Relaxed structures from a DFT study of these cases:
- MoO2Cl2 adsorbed on a full inhibitor layer of butylphosphonic acid (bound by BuPO3H2 → PC4H10O3* + ½ H2; 5.7 per nm²) on bare Ru(0001)
- the reaction MoO2Cl2 → MoO2Cl* + Cl* at a full inhibitor layer of butylphosphonic acid (bound by BuPO3H2 → PC4H10O3* + ½ H2; 5.7 per nm²) on bare Ru(0001)
- the reaction [C4H10O3P]H* + MoO2Cl2 → [C4H10O3P]MoOCl2(OH)* at a full inhibitor layer of butylphosphonic acid (bound by BuPO3H2 → PC4H10O3* + ½ H2; 5.7 per nm²) on bare Ru(0001)
- the reaction MoO2Cl2 → MoOCl2* + O* at a full inhibitor layer of butylphosphonic acid (bound by BuPO3H2 → PC4H10O3* + ½ H2; 5.7 per nm²) on bare Ru(0001)
- MoO2Cl2 adsorbed on a full inhibitor layer of butylphosphonic acid (bound by BuPO3H2 → PC4H10O3* + ½ H2; 5.7 per nm²), less one molecule per cell, on bare Ru(0001)
- the reaction MoO2Cl2 → MoO2Cl* + Cl* at a full inhibitor layer of butylphosphonic acid (bound by BuPO3H2 → PC4H10O3* + ½ H2; 5.7 per nm²), less one molecule per cell, on bare Ru(0001)

They can include metastable forms and reference structures, such as a clean host or a free molecule. Learned potentials proposed many of the starting structures, and made any amorphous part.

A slab (C32Cl2H80MoO26P8Ru100, net moment 1 μB), relaxed in r2SCAN+rVV10 with the first 50 atoms held:
249
Lattice="13.485 0 0 -6.7425 11.6784 0 0 0 32.5" pbc="T T F"
Ru 0 1.557 6
Ru 2.697 1.557 6
Ru 5.394 1.557 6
Ru 8.091 1.557 6
Ru 10.788 1.557 6
Ru -1.349 3.893 6
Ru 1.348 3.893 6
Ru 4.045 3.893 6
Ru 6.742 3.893 6
Ru 9.439 3.893 6
Ru -2.697 6.229 6
Ru 0 6.229 6
Ru 2.697 6.229 6
Ru 5.394 6.229 6
Ru 8.091 6.229 6
Ru -4.046 8.564 6
Ru -1.349 8.564 6
Ru 1.348 8.564 6
Ru 4.045 8.564 6
Ru 6.742 8.564 6
Ru -5.394 10.9 6
Ru -2.697 10.9 6
Ru 0 10.9 6
Ru 2.697 10.9 6
Ru 5.394 10.9 6
Ru 1.348 0.779 8.126
Ru 4.045 0.779 8.126
Ru 6.742 0.779 8.126
Ru 9.439 0.779 8.126
Ru 12.136 0.779 8.126
Ru 0 3.114 8.126
Ru 2.697 3.114 8.126
Ru 5.394 3.114 8.126
Ru 8.091 3.114 8.126
Ru 10.788 3.114 8.126
Ru -1.349 5.45 8.126
Ru 1.348 5.45 8.126
Ru 4.045 5.45 8.126
Ru 6.742 5.45 8.126
Ru 9.439 5.45 8.126
Ru -2.697 7.786 8.126
Ru 0 7.786 8.126
Ru 2.697 7.786 8.126
Ru 5.394 7.786 8.126
Ru 8.091 7.786 8.126
Ru -4.046 10.121 8.126
Ru -1.349 10.121 8.126
Ru 1.348 10.121 8.126
Ru 4.045 10.121 8.126
Ru 6.742 10.121 8.126
Ru 0.002 1.561 10.245
Ru 2.703 1.561 10.247
Ru 5.401 1.556 10.244
Ru 10.785 1.553 10.239
Ru 8.094 1.56 10.258
Ru -1.347 3.895 10.258
Ru 1.345 3.899 10.259
Ru 4.044 3.899 10.253
Ru 6.753 3.894 10.26
Ru 9.436 3.894 10.258
Ru -2.697 6.225 10.261
Ru -0.004 6.222 10.268
Ru 2.686 6.232 10.272
Ru 5.392 6.228 10.256
Ru 8.087 6.232 10.256
Ru -4.051 8.558 10.256
Ru -1.344 8.568 10.254
Ru 1.351 8.559 10.266
Ru 4.042 8.559 10.261
Ru 6.741 8.565 10.259
Ru -5.394 10.896 10.256
Ru -2.689 10.897 10.252
Ru 0.011 10.902 10.258
Ru 2.705 10.886 10.258
Ru 5.396 10.891 10.256
Ru 9.433 0.742 12.268
Ru 1.365 0.785 12.276
Ru 4.064 0.784 12.265
Ru 6.744 0.788 12.287
Ru 12.134 0.775 12.256
Ru 0.007 3.099 12.3
Ru 2.697 3.113 12.28
Ru 5.392 3.111 12.265
Ru 8.088 3.094 12.324
Ru 10.804 3.069 12.298
Ru -1.374 5.443 12.327
Ru 6.725 5.444 12.293
Ru 1.337 5.451 12.319
Ru 4.04 5.465 12.3
Ru 9.396 5.473 12.301
Ru -2.688 7.799 12.281
Ru -0.005 7.782 12.282
Ru 2.708 7.8 12.326
Ru 5.394 7.78 12.259
Ru 8.067 7.8 12.307
Ru -4.035 10.125 12.274
Ru -1.312 10.144 12.291
Ru 1.374 10.109 12.281
Ru 4.064 10.084 12.316
Ru 6.754 10.122 12.306
O 9.303 0.546 14.337
O 12.068 0.72 14.29
O 10.89 2.811 14.267
O 9.148 5.557 14.267
O 4.065 0.792 14.366
O 0.137 3.063 14.369
O 2.649 3.126 14.401
O 6.617 5.231 14.418
O 1.35 5.308 14.432
O -0.109 7.817 14.351
O 8.079 7.971 14.399
O -3.928 10.204 14.422
O 1.537 0.614 14.525
O 5.177 3.199 14.451
O 4.095 5.486 14.543
O -2.583 8.127 14.467
O 4.324 9.991 14.47
O -1.109 10.175 14.496
O 6.76 10.395 14.542
O 6.787 0.812 14.6
H 4.216 2.906 14.574
O 2.982 7.721 14.595
H -3.273 8.864 14.582
H -5.909 11.466 14.585
O 8.201 2.84 14.739
H 3.405 6.808 14.724
Cl -1.537 5.432 14.794
H -0.242 11.541 14.779
P 1.353 3.827 14.877
P 5.368 11.021 14.901
P -3.807 11.645 14.917
Mo 9.973 4.139 14.957
P 5.319 4.708 14.988
P -1.153 8.72 14.955
P 8.233 1.324 15.055
H 5.369 8.572 15.057
H 1.179 6.448 15.609
O 5.796 7.856 15.588
O 1.544 9.571 15.61
H 7.622 5.764 15.69
P 7.376 7.816 15.696
P 2.235 8.297 15.89
H -0.724 1.61 16.43
O 7.672 6.449 16.402
O 1.399 7.048 16.382
C 1.392 3.807 16.679
C 5.493 4.382 16.748
C -1.297 8.549 16.744
H 7.611 9.933 16.691
C 5.235 11.294 16.679
C -3.709 11.61 16.707
C 8.528 0.982 16.787
H 3.365 2.059 16.842
H 6.533 4.036 16.787
H 4.162 11.428 16.846
H 1.806 11.564 16.823
H 9.565 1.32 16.898
H 4.893 3.488 16.934
H -2.365 8.377 16.923
H -4.467 8.909 16.912
H 1.508 2.76 16.971
H 2.32 4.326 16.955
H -0.085 5.364 16.993
H -0.801 7.606 16.989
C 7.927 8.932 16.972
H 4.159 9.11 17.041
H -3.165 10.706 16.988
H -4.727 11.465 17.065
C 12.763 0.826 17.193
H 5.52 10.39 17.221
H 0.324 0.533 17.327
H -0.662 3.762 17.33
Cl 9.881 4.174 17.306
C 3.358 8.422 17.279
H 4.723 1.098 17.365
C 3.63 1.154 17.393
C 0.21 4.413 17.43
H 3.8 7.437 17.426
H -1.234 10.624 17.361
H 5.502 6.407 17.541
H 0.28 9.786 17.532
C -0.795 9.664 17.654
H 7.558 2.642 17.774
C 7.707 1.572 17.927
C 5.256 5.398 17.863
H 6.719 1.102 17.974
H 4.195 5.395 18.141
H 11.322 1.967 18.293
H 6.379 8.611 18.449
C 7.474 8.575 18.386
C 12.223 1.387 18.511
C 2.625 8.864 18.549
H 2.362 9.925 18.464
H 7.764 7.547 18.618
H 1.681 8.317 18.653
C 3.127 1.252 18.831
H 2.035 1.36 18.811
H 7.166 5.196 18.795
H -0.539 2.108 18.902
C 0.535 4.647 18.901
H 1.348 5.383 18.962
H 9.437 1.837 19.146
H 3.543 3.357 19.126
C 6.118 5.024 19.066
C -1.14 9.356 19.106
C 8.456 1.364 19.243
H 6.026 3.95 19.241
H -1.093 6.038 19.219
H -2.214 9.146 19.186
H -5.67 10.555 19.155
H 3.321 0.302 19.343
H -4.314 9.47 19.341
H 4.4 11.333 19.258
H 8.649 0.294 19.376
H 0.924 3.727 19.354
H -0.637 8.428 19.401
C -5.406 9.524 19.413
C 11.915 0.354 19.585
C 3.741 2.399 19.613
H 4.823 2.28 19.687
H -1.469 4.389 19.685
C -0.675 5.14 19.681
H 4.449 9.089 19.668
C 3.461 8.635 19.801
H -1.264 11.407 19.783
H 3.633 7.561 19.912
H 6.057 11.449 19.852
H 0.312 10.663 20.036
C -0.762 10.476 20.06
H 5.855 6.848 20.215
C 5.768 5.768 20.344
H 7.665 3.011 20.403
H 11.551 0.835 20.495
C 7.761 1.926 20.472
H 6.761 1.506 20.602
H 3.341 2.454 20.628
H -0.423 5.377 20.717
H 4.741 5.552 20.653
C 7.645 9.215 20.838
H 6.559 9.281 20.943
H 2.684 10.273 20.993
H 7.942 8.204 21.125
C 2.806 9.188 21.058
H -1.037 10.243 21.09
H 6.428 5.476 21.164
H 1.815 8.752 21.207
H 8.329 1.702 21.377
H -5.394 9.911 21.551
H 3.402 8.975 21.948

A slab (C32Cl2H80MoO26P8Ru100), relaxed in r2SCAN+rVV10 with the first 50 atoms held:
249
Lattice="13.485 0 0 -6.7425 11.6784 0 0 0 32.5" pbc="T T F"
Ru 0 1.557 6
Ru 2.697 1.557 6
Ru 5.394 1.557 6
Ru 8.091 1.557 6
Ru 10.788 1.557 6
Ru -1.349 3.893 6
Ru 1.348 3.893 6
Ru 4.045 3.893 6
Ru 6.742 3.893 6
Ru 9.439 3.893 6
Ru -2.697 6.229 6
Ru 0 6.229 6
Ru 2.697 6.229 6
Ru 5.394 6.229 6
Ru 8.091 6.229 6
Ru -4.046 8.564 6
Ru -1.349 8.564 6
Ru 1.348 8.564 6
Ru 4.045 8.564 6
Ru 6.742 8.564 6
Ru -5.394 10.9 6
Ru -2.697 10.9 6
Ru 0 10.9 6
Ru 2.697 10.9 6
Ru 5.394 10.9 6
Ru 1.348 0.779 8.126
Ru 4.045 0.779 8.126
Ru 6.742 0.779 8.126
Ru 9.439 0.779 8.126
Ru 12.136 0.779 8.126
Ru 0 3.114 8.126
Ru 2.697 3.114 8.126
Ru 5.394 3.114 8.126
Ru 8.091 3.114 8.126
Ru 10.788 3.114 8.126
Ru -1.349 5.45 8.126
Ru 1.348 5.45 8.126
Ru 4.045 5.45 8.126
Ru 6.742 5.45 8.126
Ru 9.439 5.45 8.126
Ru -2.697 7.786 8.126
Ru 0 7.786 8.126
Ru 2.697 7.786 8.126
Ru 5.394 7.786 8.126
Ru 8.091 7.786 8.126
Ru -4.046 10.121 8.126
Ru -1.349 10.121 8.126
Ru 1.348 10.121 8.126
Ru 4.045 10.121 8.126
Ru 6.742 10.121 8.126
Ru -0.001 1.563 10.241
Ru 2.702 1.562 10.243
Ru 5.403 1.559 10.239
Ru -4.053 8.559 10.249
Ru -1.347 8.563 10.248
Ru -2.691 10.897 10.247
Ru 8.093 1.564 10.258
Ru 10.777 1.562 10.255
Ru -1.357 3.893 10.267
Ru 1.344 3.899 10.258
Ru 4.047 3.9 10.255
Ru 6.764 3.889 10.274
Ru 9.426 3.894 10.26
Ru -2.707 6.211 10.275
Ru 0 6.223 10.256
Ru 2.694 6.23 10.27
Ru 5.394 6.228 10.254
Ru 8.097 6.225 10.271
Ru 1.354 8.56 10.26
Ru 4.044 8.559 10.259
Ru 6.741 8.567 10.258
Ru -5.394 10.898 10.253
Ru 0.009 10.897 10.254
Ru 2.703 10.888 10.254
Ru 5.394 10.896 10.254
Ru 9.43 0.735 12.276
Ru 1.36 0.789 12.271
Ru 4.061 0.786 12.255
Ru 6.729 0.761 12.279
Ru 12.127 0.788 12.259
Ru 0.009 3.101 12.301
Ru 2.702 3.112 12.279
Ru 5.386 3.109 12.275
Ru 10.836 3.067 12.339
Ru 6.733 5.449 12.295
Ru -1.347 5.456 12.332
Ru 1.352 5.451 12.312
Ru 4.057 5.468 12.306
Ru -2.69 7.797 12.273
Ru -0.002 7.788 12.27
Ru 2.712 7.799 12.323
Ru 5.399 7.78 12.258
Ru 8.065 7.814 12.304
Ru -4.038 10.129 12.27
Ru -1.327 10.134 12.283
Ru 1.375 10.105 12.275
Ru 4.06 10.088 12.309
Ru 6.745 10.134 12.305
Ru 8.031 3.057 12.411
Ru 9.411 5.542 12.385
O 4.056 0.797 14.337
O 12.015 0.751 14.285
O 0.18 3.065 14.349
O -0.076 7.876 14.326
O 9.269 0.515 14.355
O 10.928 2.962 14.351
O 2.682 3.124 14.407
Mo 9.442 3.921 14.418
O 6.709 5.224 14.384
O 1.433 5.311 14.409
O 9.329 5.738 14.397
O -2.601 8.111 14.441
O 8.065 8.053 14.375
O -3.938 10.216 14.422
O 1.524 0.628 14.503
O 5.178 3.234 14.466
O 4.303 10.002 14.455
O -1.187 10.146 14.52
O 6.727 10.434 14.525
O 6.714 0.571 14.555
H 4.181 3.021 14.58
Cl -1.413 5.476 14.631
O 4.188 5.53 14.551
O 2.98 7.719 14.594
H -3.282 8.854 14.565
H -5.933 11.484 14.573
O 7.898 2.638 14.682
H 3.431 6.818 14.727
H -0.4 11.281 14.722
P 1.383 3.838 14.872
P 5.329 11.048 14.892
P -3.82 11.663 14.902
P 5.413 4.741 14.993
P -1.179 8.677 14.958
P 8.091 1.127 15.059
H 5.373 8.554 15.099
H 1.156 6.455 15.598
O 5.824 7.843 15.615
O 1.547 9.57 15.625
P 7.405 7.891 15.693
H 8.377 6.05 15.756
P 2.231 8.289 15.892
H -0.794 1.639 16.414
O 7.821 6.566 16.402
O 1.379 7.048 16.373
C 3.03 0.006 16.691
C 1.352 3.835 16.672
C 5.647 4.443 16.749
C -1.342 8.443 16.735
H 7.542 10.061 16.656
C 5.181 11.319 16.665
C 8.398 0.853 16.795
H 3.368 2.137 16.773
H 6.707 4.16 16.759
H 1.78 11.442 16.834
H 4.104 11.449 16.813
H 9.392 1.301 16.899
Cl 9.508 4.001 16.882
H -0.184 5.352 16.863
H -0.859 7.484 16.937
H -2.414 8.272 16.892
H -4.495 9.093 16.858
C 7.9 9.076 16.935
H 1.479 2.795 16.986
H 5.09 3.527 16.964
H 2.246 4.387 16.994
H 4.16 9.086 17.042
H -3.181 10.783 17
H -4.73 11.574 17.064
C 12.686 0.863 17.184
H 4.749 1.182 17.24
H -0.747 3.746 17.164
H 5.463 10.419 17.214
C 3.66 1.241 17.324
C 0.101 4.414 17.334
C 3.362 8.391 17.275
H 0.247 0.583 17.353
H 3.808 7.405 17.401
H 5.606 6.475 17.525
H 0.226 9.683 17.543
H -1.331 10.465 17.507
C -0.838 9.506 17.702
H 7.218 2.392 17.759
C 7.52 1.359 17.935
C 5.398 5.461 17.859
H 6.614 0.752 18.018
H 11.177 1.965 18.227
H 4.344 5.43 18.158
C 7.496 8.715 18.363
C 12.096 1.426 18.478
H 6.404 8.734 18.462
H 2.349 9.866 18.482
H 7.81 7.692 18.588
C 2.64 8.812 18.558
H 1.713 8.24 18.675
H 2.132 1.427 18.816
C 3.227 1.354 18.782
C 0.305 4.669 18.822
H 7.331 5.325 18.755
H -0.702 2.18 18.87
H 1.07 5.448 18.94
H 3.567 3.477 19.033
C 6.295 5.123 19.048
H -1.422 5.964 18.999
H 9.216 1.894 19.116
C -1.099 9.075 19.141
H -5.659 10.7 19.131
C 8.32 1.279 19.236
H 6.241 4.047 19.224
H -2.15 8.778 19.248
H 4.335 11.337 19.235
H 3.476 0.421 19.302
H 0.71 3.773 19.311
H -0.516 8.17 19.349
H -4.275 9.641 19.264
H 8.672 0.249 19.367
H -1.738 4.301 19.448
C -5.366 9.673 19.373
C 3.841 2.534 19.513
H 4.929 2.463 19.516
C -0.99 5.095 19.502
C 11.814 0.396 19.562
H 4.473 9.091 19.65
C 3.504 8.6 19.794
H 5.977 11.533 19.85
H 3.717 7.532 19.891
H -1.376 11.046 19.985
H 0.284 10.461 20.063
H 5.982 6.937 20.201
C -0.761 10.158 20.151
C 5.94 5.854 20.331
H 7.335 2.789 20.44
H 11.415 0.873 20.46
C 7.573 1.725 20.484
H 6.64 1.176 20.619
H 3.507 2.582 20.551
H -0.835 5.352 20.552
H 4.929 5.599 20.662
C 7.738 9.349 20.81
H 6.654 9.393 20.948
H 2.682 10.195 21.013
H 6.628 5.591 21.138
H 8.062 8.342 21.081
C 2.852 9.116 21.068
H 1.883 8.637 21.232
H -0.928 9.824 21.177
H 8.181 1.564 21.377
H -5.293 10.05 21.512
H 3.474 8.922 21.943

A slab (C32Cl2H80MoO26P8Ru100), relaxed in r2SCAN+rVV10 with the first 50 atoms held:
249
Lattice="13.485 0 0 -6.7425 11.6784 0 0 0 32.5" pbc="T T F"
Ru 0 1.557 6
Ru 2.697 1.557 6
Ru 5.394 1.557 6
Ru 8.091 1.557 6
Ru 10.788 1.557 6
Ru -1.349 3.893 6
Ru 1.348 3.893 6
Ru 4.045 3.893 6
Ru 6.742 3.893 6
Ru 9.439 3.893 6
Ru -2.697 6.229 6
Ru 0 6.229 6
Ru 2.697 6.229 6
Ru 5.394 6.229 6
Ru 8.091 6.229 6
Ru -4.046 8.564 6
Ru -1.349 8.564 6
Ru 1.348 8.564 6
Ru 4.045 8.564 6
Ru 6.742 8.564 6
Ru -5.394 10.9 6
Ru -2.697 10.9 6
Ru 0 10.9 6
Ru 2.697 10.9 6
Ru 5.394 10.9 6
Ru 1.348 0.779 8.126
Ru 4.045 0.779 8.126
Ru 6.742 0.779 8.126
Ru 9.439 0.779 8.126
Ru 12.136 0.779 8.126
Ru 0 3.114 8.126
Ru 2.697 3.114 8.126
Ru 5.394 3.114 8.126
Ru 8.091 3.114 8.126
Ru 10.788 3.114 8.126
Ru -1.349 5.45 8.126
Ru 1.348 5.45 8.126
Ru 4.045 5.45 8.126
Ru 6.742 5.45 8.126
Ru 9.439 5.45 8.126
Ru -2.697 7.786 8.126
Ru 0 7.786 8.126
Ru 2.697 7.786 8.126
Ru 5.394 7.786 8.126
Ru 8.091 7.786 8.126
Ru -4.046 10.121 8.126
Ru -1.349 10.121 8.126
Ru 1.348 10.121 8.126
Ru 4.045 10.121 8.126
Ru 6.742 10.121 8.126
Ru 8.093 1.548 10.227
Ru 0.001 1.562 10.248
Ru 2.699 1.557 10.247
Ru 5.403 1.551 10.238
Ru 4.044 3.902 10.247
Ru 6.746 3.897 10.222
Ru 9.424 3.892 10.247
Ru 10.774 1.56 10.261
Ru -1.359 3.894 10.269
Ru 1.342 3.901 10.257
Ru -2.694 6.217 10.258
Ru 0.004 6.223 10.258
Ru 2.698 6.23 10.274
Ru 5.393 6.235 10.255
Ru 8.088 6.237 10.266
Ru -4.056 8.56 10.258
Ru -1.343 8.565 10.25
Ru 1.36 8.561 10.266
Ru 4.046 8.562 10.263
Ru 6.744 8.572 10.271
Ru -5.396 10.899 10.266
Ru -2.691 10.892 10.25
Ru 0.01 10.893 10.258
Ru 2.702 10.893 10.266
Ru 5.394 10.897 10.259
Ru 1.355 0.793 12.291
Ru 4.055 0.778 12.252
Ru 6.743 0.786 12.291
Ru 9.407 0.767 12.32
Ru 12.12 0.805 12.256
Ru 0.008 3.103 12.3
Ru 2.706 3.109 12.269
Ru 5.407 3.099 12.253
Ru 8.066 3.102 12.267
Ru 10.781 3.091 12.338
Ru -1.339 5.449 12.339
Ru 1.361 5.447 12.318
Ru 6.746 5.43 12.3
Ru 4.076 5.458 12.305
Ru 9.422 5.52 12.327
Ru -2.68 7.793 12.269
Ru 0.006 7.787 12.274
Ru 2.723 7.794 12.329
Ru 5.404 7.782 12.268
Ru 8.065 7.8 12.332
Ru -4.041 10.126 12.28
Ru -1.324 10.13 12.292
Ru 1.373 10.107 12.287
Ru 4.058 10.1 12.309
Ru 6.745 10.143 12.325
O 4.048 0.763 14.307
O 12.009 0.816 14.268
O 0.195 3.042 14.34
O 9.397 5.668 14.302
O -0.062 7.846 14.324
O 9.237 0.566 14.449
O 2.702 3.099 14.379
O 5.208 3.144 14.402
O 10.663 3.084 14.389
Mo 9.107 3.902 14.437
O 6.796 5.07 14.449
O 1.467 5.287 14.414
O 8.073 7.895 14.444
O -2.594 8.061 14.427
O 4.263 10.075 14.421
O -3.936 10.173 14.409
O 6.708 0.569 14.506
H 4.223 2.915 14.538
O 4.282 5.481 14.523
O 6.685 10.459 14.539
Cl -1.37 5.433 14.617
O 3.039 7.685 14.599
H -3.281 8.796 14.56
O -1.194 10.101 14.558
H 3.499 6.797 14.735
H -0.415 11.307 14.683
H -5.883 11.49 14.736
O 1.583 0.588 14.791
P 1.407 3.808 14.861
P 5.297 11.11 14.88
P 5.451 4.625 14.993
P -1.174 8.627 14.968
H 5.416 8.645 15.037
P -3.744 11.587 14.973
P 8.041 1.042 15.236
O 7.876 2.556 15.336
H 1.21 6.428 15.64
O 5.777 7.912 15.582
O 1.571 9.513 15.582
P 7.347 7.828 15.74
P 2.288 8.264 15.898
H 11.286 1.775 16.369
O 1.461 7.016 16.409
H -5.705 10.041 16.486
H 8.226 5.921 16.58
O 7.424 6.528 16.589
C 5.082 11.396 16.649
H 4.588 0.078 16.651
C 1.416 3.759 16.655
C -1.372 8.258 16.722
C -3.205 11.45 16.693
H 4.901 3.304 16.804
C 5.44 4.259 16.754
H -1.045 7.214 16.773
C 8.034 0.439 16.92
H -0.547 1.555 16.857
H 1.563 2.707 16.911
H -2.457 8.209 16.866
H -4.448 8.893 16.895
C 7.955 9.053 16.901
H 4.203 9.174 16.927
H -3.196 10.384 16.922
H 4.069 11.048 16.863
H 0.897 11.103 16.904
C 11.921 1.192 17.039
H 6.48 4.034 17.01
H 2.322 4.294 16.963
Cl 9.399 4.449 16.985
H -0.146 5.237 16.958
H 9.09 0.347 17.188
C 3.453 8.46 17.246
H 5.764 10.766 17.229
H -0.637 3.613 17.303
C 0.2 4.305 17.405
H 3.853 5.577 17.386
H 3.973 7.517 17.391
H 6.269 1.449 17.673
H 2.981 1.595 17.698
H 0.314 9.226 17.657
H 1.75 0.345 17.791
C 2.833 0.518 17.819
C 4.82 5.222 17.755
C 7.329 1.337 17.935
H 7.768 2.338 17.902
H 5.466 6.093 17.878
C -0.743 9.06 17.852
H -1.209 10.047 17.925
H 6.403 8.506 18.323
C 7.422 8.909 18.333
H 2.232 9.828 18.402
C 11.517 1.428 18.493
H 11.234 2.477 18.611
C 2.818 8.917 18.56
H 10.61 0.85 18.712
H 8.393 7.044 18.817
H 7.345 9.908 18.779
C 0.532 4.559 18.874
H 1.182 5.442 18.92
H 2.118 8.153 18.921
H 3.92 3.687 18.952
H 4.491 0.231 19.144
C 4.617 4.524 19.096
H -0.295 7.397 19.113
C 3.404 0.085 19.167
H -1.424 5.424 19.246
H -1.952 7.932 19.231
C 8.302 8.05 19.235
C -0.919 8.294 19.162
H -4.171 8.474 19.24
C 7.453 0.76 19.339
H 0.007 1.683 19.324
H 1.128 3.729 19.275
H 4.526 10.002 19.273
H -3.493 10.684 19.289
H 12.908 0.02 19.403
H 5.565 4.079 19.412
H 0.251 11.446 19.365
C 12.605 1.068 19.493
H 8.516 0.606 19.561
C 3.881 9.188 19.62
C -0.706 4.765 19.739
H 4.525 8.308 19.713
H -1.215 3.819 19.922
H 3.185 5.962 19.865
H 5.774 1.813 20.228
H 2.938 1.909 20.246
C 4.094 5.447 20.185
C 2.812 0.828 20.355
C 6.838 1.645 20.413
H 7.327 2.622 20.437
H 4.835 6.207 20.439
C -0.58 9.091 20.413
H 0.453 9.441 20.394
H 1.744 0.628 20.454
H 12.282 1.225 20.525
H -1.226 9.967 20.512
H -0.453 5.201 20.709
H 6.776 7.534 20.683
C 7.771 7.984 20.659
H 2.661 10.425 20.921
C 3.298 9.538 20.981
H 3.86 4.896 21.098
H 7.69 8.983 21.097
H 3.296 0.53 21.287
H 8.42 7.387 21.301
H -0.707 8.481 21.31
H 6.936 1.196 21.404
H 2.689 8.718 21.369
H 4.086 9.743 21.709
